Relaxed structures from a DFT study of S substituting for Si at the Σ3 (112)[1-10] symmetric tilt grain boundary in fluorite CoSi2

They can include metastable forms and reference structures, such as a clean host or a free molecule. Learned potentials proposed many of the starting structures, and made any amorphous part.

A slab (66 Co and 132 Si atoms), relaxed in r2SCAN with the first 27 atoms held:
198
Lattice="11.276 0 0 0 9.2068 0 0 0 36.63" pbc="T T F"
Si 0.942 2.056 15.955
Si 4.701 2.056 15.955
Si 8.459 2.056 15.955
Co 0.942 4.343 16.138
Co 4.701 4.343 16.138
Co 8.459 4.343 16.138
Si 0.942 6.712 16.061
Si 4.701 6.712 16.061
Si 8.459 6.712 16.061
Si 2.821 5.323 17.182
Si 6.58 5.323 17.182
Si 10.339 5.323 17.182
Co 2.821 7.716 17.198
Co 6.58 7.716 17.198
Co 10.339 7.716 17.198
Si 2.821 0.9 17.333
Si 6.58 0.9 17.333
Si 10.339 0.9 17.333
Si 0.942 2.677 18.299
Si 4.701 2.677 18.299
Si 8.459 2.677 18.299
Co 0.942 4.953 18.475
Co 4.701 4.953 18.475
Co 8.459 4.953 18.475
Si 0.942 7.269 18.515
Si 4.701 7.269 18.515
Si 8.459 7.269 18.515
Co 2.831 4.14 6.496
Co 6.59 4.14 6.496
Co 10.348 4.14 6.496
Si 2.828 6.375 6.549
Si 6.587 6.375 6.548
Si 10.345 6.375 6.549
Si 0.951 4.948 7.435
Si 4.71 4.948 7.435
Si 8.468 4.948 7.435
Co 0.949 7.261 7.412
Co 4.707 7.261 7.412
Co 8.466 7.261 7.412
Si 0.946 0.347 7.507
Si 4.704 0.347 7.507
Si 8.463 0.347 7.507
Co 2.826 1.195 8.455
Co 6.585 1.195 8.455
Co 10.343 1.195 8.455
Si 2.828 8.094 8.473
Si 6.587 8.094 8.473
Si 10.345 8.094 8.473
Si 2.823 3.445 8.587
Si 6.582 3.445 8.587
Si 10.34 3.445 8.587
Si 0.947 1.936 9.59
Si 4.705 1.936 9.59
Si 8.464 1.936 9.59
Co 0.946 4.243 9.636
Co 4.704 4.243 9.636
Co 8.463 4.243 9.636
Si 0.945 6.535 9.575
Si 4.704 6.535 9.575
Si 8.462 6.535 9.575
Si 2.824 0.433 10.634
Si 6.583 0.433 10.634
Si 10.341 0.433 10.634
Co 2.825 7.326 10.638
Co 6.584 7.326 10.638
Co 10.342 7.326 10.638
Si 2.826 5.024 10.681
Si 6.584 5.024 10.681
Si 10.343 5.024 10.681
Si 0.946 8.099 11.716
Si 4.704 8.099 11.716
Si 8.463 8.099 11.716
Co 0.945 1.18 11.765
Co 4.703 1.18 11.765
Co 8.462 1.18 11.765
Si 0.942 3.475 11.793
Si 4.7 3.475 11.793
Si 8.459 3.475 11.793
Si 2.821 6.552 12.812
Si 6.58 6.552 12.812
Si 10.338 6.552 12.812
Si 2.824 1.944 12.859
Si 6.582 1.944 12.858
Si 10.341 1.944 12.859
Co 2.822 4.245 12.864
Co 6.581 4.245 12.864
Co 10.339 4.245 12.864
Si 0.942 0.433 13.914
Si 4.701 0.433 13.914
Si 8.459 0.433 13.914
Si 0.943 5.035 13.927
Si 4.702 5.035 13.927
Si 8.46 5.035 13.927
Co 0.942 7.329 13.887
Co 4.701 7.329 13.887
Co 8.459 7.329 13.887
Si 2.822 8.107 14.909
Si 6.581 8.108 14.909
Si 10.34 8.108 14.909
Si 2.821 3.574 15.026
Si 6.58 3.575 15.026
Si 10.338 3.575 15.026
Co 2.822 1.181 15.096
Co 6.58 1.181 15.096
Co 10.339 1.181 15.097
Co 2.821 1.869 19.337
Co 6.581 1.869 19.338
Co 10.338 1.869 19.337
Si 2.821 8.742 19.43
Si 6.581 8.741 19.428
Si 10.338 8.741 19.428
Si 2.821 4.194 19.544
Si 6.58 4.193 19.546
Si 10.338 4.193 19.547
Si 0.941 1.148 20.53
Si 4.701 1.149 20.53
Si 8.459 1.148 20.534
Si 0.943 5.73 20.596
Si 4.7 5.731 20.596
Si 8.46 5.729 20.596
Co 0.94 8.07 20.583
Co 4.702 8.07 20.582
Co 8.459 8.069 20.584
Si 2.822 2.645 21.595
Si 6.582 2.644 21.596
Si 10.339 2.644 21.595
Co 2.821 4.96 21.68
Co 6.577 4.961 21.683
Co 10.34 4.96 21.683
Si 2.821 7.266 21.673
Si 6.58 7.265 21.675
Si 10.337 7.265 21.676
Co 0.941 1.901 22.691
Co 4.702 1.901 22.692
Co 8.46 1.901 22.697
Si 0.943 4.198 22.764
Si 4.698 4.199 22.764
Si 8.457 4.194 22.752
Si 0.938 8.808 22.753
Si 4.705 8.807 22.752
Si 8.461 8.81 22.751
Si 2.821 1.143 23.798
Si 6.578 1.141 23.81
Si 10.34 1.14 23.81
Si 2.823 5.728 23.845
Si 6.577 5.731 23.849
Si 10.345 5.731 23.85
Co 2.821 8.037 23.825
Co 6.588 8.043 23.831
Co 10.331 8.041 23.833
Si 0.934 2.66 24.885
Si 4.713 2.659 24.885
Si 8.461 2.652 24.889
Co 8.461 4.945 24.92
Co 0.95 4.955 24.944
Co 4.697 4.955 24.944
Si 0.938 7.259 24.89
Si 4.705 7.259 24.887
Si 8.459 7.25 24.913
Co 2.822 1.92 25.967
Co 6.582 1.891 25.999
Co 10.34 1.891 25.999
Si 6.585 4.198 26.026
Si 10.336 4.197 26.025
Si 2.822 8.827 25.965
Si 6.602 8.793 26.003
Si 10.319 8.793 26.005
Si 2.823 4.217 26.068
Co 4.723 8.03 27.045
Si 0.96 1.131 27.068
Si 4.684 1.13 27.067
Si 8.46 1.129 27.072
Si 0.933 5.721 27.092
Si 4.716 5.721 27.09
Si 8.462 5.71 27.074
Co 0.92 8.031 27.051
Co 8.459 8.005 27.097
Si 2.822 7.246 27.963
Si 2.825 2.674 28.137
Si 6.562 2.649 28.166
Si 10.362 2.649 28.165
Co 6.592 4.973 28.197
Co 10.331 4.973 28.196
Si 6.55 7.247 28.233
Si 10.364 7.246 28.232
Co 2.825 5.01 28.293
Si 0.908 4.123 29.139
Si 4.739 4.12 29.139
Si 8.465 8.821 29.147
Co 0.992 1.84 29.236
Co 4.658 1.835 29.234
Si 8.462 4.107 29.156
Si 1.026 8.774 29.192
Si 4.627 8.768 29.191
Co 8.463 1.827 29.275
Si 6.54 1.133 30.159
Si 10.387 1.136 30.159
Si 2.825 7.547 30.306
